Relaxed point defects in ScSi3 (Cmcm)

Each is one defect in a periodic cell, named by the atoms that it adds and removes. Nearby atoms may have rearranged, and its site needn't be the most stable one. Unless it was free, the lattice is the bulk crystal's, which may come from another functional.

One Sc vacancy (Sc17Si54), relaxed in r2SCAN:
71
Lattice="0 0 11.0588 5.5862 -9.7186 0 22.3449 -19.4372 0" pbc="T T T"
Si 22.345 -23.123 0.922
Si 20.517 -20.129 0.922
Sc 18.629 -17.856 0.922
Si 12.958 -15.806 0.922
Si 16.759 -15.779 0.922
Si 13.06 -13.421 0.922
Si 11.172 -10.453 0.922
Si 7.414 -10.411 0.922
Sc 9.302 -8.137 0.922
Si 3.8 -6.087 0.922
Si 3.699 -3.703 0.922
Si 20.612 -18.643 2.713
Si 7.32 -8.925 2.713
Si 5.586 -6.101 2.668
Si 24.202 -25.481 2.768
Si 24.211 -23.111 2.759
Sc 18.626 -21.031 2.752
Sc 22.345 -21.038 2.777
Si 16.759 -18.706 2.761
Si 14.901 -15.763 2.768
Si 11.172 -13.405 2.793
Si 14.893 -13.392 2.759
Sc 9.305 -11.312 2.752
Si 22.345 -23.134 4.619
Si 20.484 -20.126 4.578
Sc 18.635 -17.85 4.591
Si 13.044 -15.772 4.623
Si 16.759 -15.786 4.598
Si 13.02 -13.403 4.592
Si 11.172 -10.462 4.604
Si 7.448 -10.407 4.578
Sc 5.586 -8.116 4.648
Sc 9.296 -8.131 4.591
Si 3.715 -6.053 4.623
Si 3.739 -3.684 4.592
Si 24.226 -25.484 6.451
Si 24.2 -23.111 6.451
Sc 18.628 -21.032 6.451
Sc 22.345 -21.024 6.451
Si 16.759 -18.717 6.451
Si 20.473 -18.71 6.451
Si 14.877 -15.765 6.451
Si 11.172 -13.366 6.451
Si 14.903 -13.393 6.451
Sc 9.303 -11.313 6.451
Si 7.458 -8.992 6.451
Si 5.586 -6.011 6.451
Si 22.345 -23.134 8.283
Si 20.484 -20.126 8.324
Sc 18.635 -17.85 8.31
Si 13.044 -15.772 8.279
Si 16.759 -15.786 8.304
Si 13.02 -13.403 8.31
Si 11.172 -10.462 8.298
Si 7.448 -10.407 8.324
Sc 5.586 -8.116 8.254
Sc 9.296 -8.131 8.31
Si 3.715 -6.053 8.279
Si 3.739 -3.684 8.31
Si 24.202 -25.481 10.134
Si 24.211 -23.111 10.143
Sc 18.626 -21.031 10.15
Sc 22.345 -21.038 10.125
Si 16.759 -18.706 10.141
Si 14.901 -15.763 10.134
Si 11.172 -13.405 10.109
Si 14.893 -13.392 10.143
Sc 9.305 -11.312 10.15
Si 20.612 -18.643 10.188
Si 7.32 -8.925 10.188
Si 5.586 -6.101 10.234

One Si vacancy (Sc18Si53), relaxed in r2SCAN:
71
Lattice="0 0 11.0588 5.5862 -9.7186 0 22.3449 -19.4372 0" pbc="T T T"
Si 22.345 -23.121 0.922
Si 20.445 -20.184 0.922
Sc 18.605 -17.852 0.922
Si 16.759 -15.772 0.922
Si 13.027 -15.75 0.922
Si 13.076 -13.378 0.922
Si 7.486 -10.465 0.922
Sc 5.586 -8.119 0.922
Sc 9.326 -8.134 0.922
Si 3.731 -6.031 0.922
Si 3.683 -3.659 0.922
Si 16.759 -18.888 2.679
Si 24.202 -25.475 2.76
Si 24.213 -23.103 2.77
Sc 18.615 -21.039 2.784
Sc 22.345 -21.027 2.76
Si 20.485 -18.701 2.763
Si 14.901 -15.757 2.76
Si 11.172 -13.378 2.799
Si 14.891 -13.385 2.77
Sc 9.316 -11.32 2.784
Si 7.446 -8.982 2.763
Si 5.586 -6.026 2.759
Si 22.345 -23.115 4.613
Si 20.479 -20.156 4.609
Sc 18.59 -17.858 4.583
Si 13.046 -15.778 4.617
Si 16.759 -15.764 4.592
Si 13.035 -13.406 4.612
Si 7.452 -10.438 4.609
Si 11.172 -10.409 4.616
Sc 5.586 -8.13 4.61
Sc 9.342 -8.14 4.583
Si 3.712 -6.059 4.617
Si 3.723 -3.687 4.612
Si 24.214 -25.485 6.451
Si 24.198 -23.109 6.451
Sc 18.615 -21.032 6.451
Sc 22.345 -21.022 6.451
Si 16.759 -18.674 6.451
Si 20.466 -18.685 6.451
Si 14.89 -15.767 6.451
Si 11.172 -13.393 6.451
Si 14.906 -13.39 6.451
Sc 9.316 -11.314 6.451
Si 7.465 -8.966 6.451
Si 5.586 -6.043 6.451
Si 22.345 -23.115 8.289
Si 20.479 -20.156 8.293
Sc 18.59 -17.858 8.319
Si 13.046 -15.778 8.285
Si 16.759 -15.764 8.31
Si 13.035 -13.406 8.29
Si 7.452 -10.438 8.293
Si 11.172 -10.409 8.286
Sc 5.586 -8.13 8.292
Sc 9.342 -8.14 8.319
Si 3.712 -6.059 8.285
Si 3.723 -3.687 8.29
Si 24.202 -25.475 10.142
Si 24.213 -23.103 10.132
Sc 18.615 -21.039 10.118
Sc 22.345 -21.027 10.142
Si 20.485 -18.701 10.139
Si 14.901 -15.757 10.142
Si 11.172 -13.378 10.103
Si 14.891 -13.385 10.132
Sc 9.316 -11.32 10.118
Si 7.446 -8.982 10.139
Si 5.586 -6.026 10.143
Si 16.759 -18.888 10.223
